Relaxed crystal structures

Sr2Cu3O4Cl2 (I4/mmm), relaxed in r2SCAN+rVV10:
{"group": "I4/mmm", "cell": {"a": 5.425, "c": 12.558}, "sites": [["Cu", "4c", 0, 0.5, 0], ["Cu", "2a", 0, 0, 0], ["O", "8h", 0.2517, 0.2517, 0], ["Sr", "4e", 0, 0, 0.3606], ["Cl", "4d", 0, 0.5, 0.25]]}

CuFeO2 (R-3m), relaxed in r2SCAN+rVV10:
{"group": "R-3m", "cell": {"a": 3.015, "c": 17.074}, "sites": [["Cu", "3a", 0, 0, 0], ["Fe", "3b", 0, 0, 0.5], ["O", "6c", 0, 0, 0.1065]]}

Rb4Cu2Fe4O9 (P-1), relaxed in r2SCAN+rVV10:
{"group": "P-1", "cell": {"a": 5.471, "b": 5.699, "c": 12.334, "alpha": 79.2, "beta": 90.45, "gamma": 118.59}, "sites": [["O", "1a", 0, 0, 0], ["Cu", "1h", 0.5, 0.5, 0.5], ["Cu", "1g", 0, 0.5, 0.5], ["Fe", "2i", 0.9408, 0.9002, 0.1527], ["Fe", "2i", 0.2465, 0.5147, 0.2468], ["O", "2i", 0.2383, 0.4794, 0.4062], ["O", "2i", 0.1957, 0.2022, 0.2052], ["O", "2i", 0.5745, 0.8165, 0.1821], ["O", "2i", 0.968, 0.5861, 0.1968], ["Rb", "2i", 0.6457, 0.3016, 0.0393], ["Rb", "2i", 0.558, 0.1024, 0.3399]]}

Tl4Cu2Fe4O9 (P-1), relaxed in r2SCAN+rVV10:
{"group": "P-1", "cell": {"a": 5.409, "b": 5.474, "c": 12.199, "alpha": 78.45, "beta": 90.23, "gamma": 119.67}, "sites": [["O", "1a", 0, 0, 0], ["Cu", "1h", 0.5, 0.5, 0.5], ["Cu", "1g", 0, 0.5, 0.5], ["Fe", "2i", 0.9522, 0.9058, 0.1549], ["Fe", "2i", 0.2563, 0.5165, 0.2496], ["O", "2i", 0.2169, 0.4357, 0.4092], ["O", "2i", 0.2507, 0.208, 0.2055], ["O", "2i", 0.6007, 0.8589, 0.2005], ["O", "2i", 0.9521, 0.5607, 0.2029], ["Tl", "2i", 0.6487, 0.3005, 0.0529], ["Tl", "2i", 0.5535, 0.1118, 0.3553]]}

TlFeO2 (R-3c), relaxed in r2SCAN+rVV10:
{"group": "R-3c", "cell": {"a": 5.467, "c": 28.94}, "sites": [["O", "6b", 0, 0, 0], ["Fe", "12c", 0, 0, 0.0634], ["Tl", "12c", 0, 0, 0.3117], ["O", "18e", 0.3511, 0, 0.25]]}

TlCuFe2O4 (R-3), relaxed in r2SCAN+rVV10:
{"group": "R-3", "cell": {"a": 5.38, "c": 30.859}, "sites": [["O", "3a", 0, 0, 0], ["O", "3b", 0, 0, 0.5], ["Fe", "6c", 0, 0, 0.0612], ["Fe", "6c", 0, 0, 0.443], ["Tl", "6c", 0, 0, 0.3454], ["Cu", "6c", 0, 0, 0.2527], ["O", "18f", 0.3547, -0.0115, 0.2527]]}

SrCu2O3 (Cmmm), relaxed in r2SCAN+rVV10:
{"group": "Cmmm", "cell": {"a": 3.91, "b": 11.508, "c": 3.464}, "sites": [["O", "2a", 0, 0, 0], ["Cu", "4i", 0, 0.1653, 0], ["O", "4i", 0, 0.3297, 0], ["Sr", "2c", 0.5, 0, 0.5]]}

Cs4Cu2Fe4O9 (P-1), relaxed in r2SCAN+rVV10:
{"group": "P-1", "cell": {"a": 5.624, "b": 5.913, "c": 12.388, "alpha": 79.66, "beta": 90.14, "gamma": 118.45}, "sites": [["O", "1a", 0, 0, 0], ["Cu", "1h", 0.5, 0.5, 0.5], ["Cu", "1g", 0, 0.5, 0.5], ["Fe", "2i", 0.942, 0.9038, 0.1527], ["Fe", "2i", 0.2458, 0.5148, 0.2504], ["O", "2i", 0.2387, 0.478, 0.4096], ["O", "2i", 0.1571, 0.2034, 0.2075], ["O", "2i", 0.5769, 0.7824, 0.1853], ["O", "2i", 1.0045, 0.6249, 0.2003], ["Cs", "2i", 0.6486, 0.3007, 0.0452], ["Cs", "2i", 0.5506, 0.1011, 0.3428]]}

CuFe2O4 (Imma), relaxed in r2SCAN+rVV10:
{"group": "Imma", "cell": {"a": 5.758, "b": 5.734, "c": 8.79}, "sites": [["Fe", "4e", 0, 0.25, 0.8886], ["Cu", "4b", 0, 0, 0.5], ["Fe", "4c", 0.25, 0.25, 0.25], ["O", "8h", 0, 0.4866, 0.2339], ["O", "8i", 0.2677, 0.25, 0.0138]]}
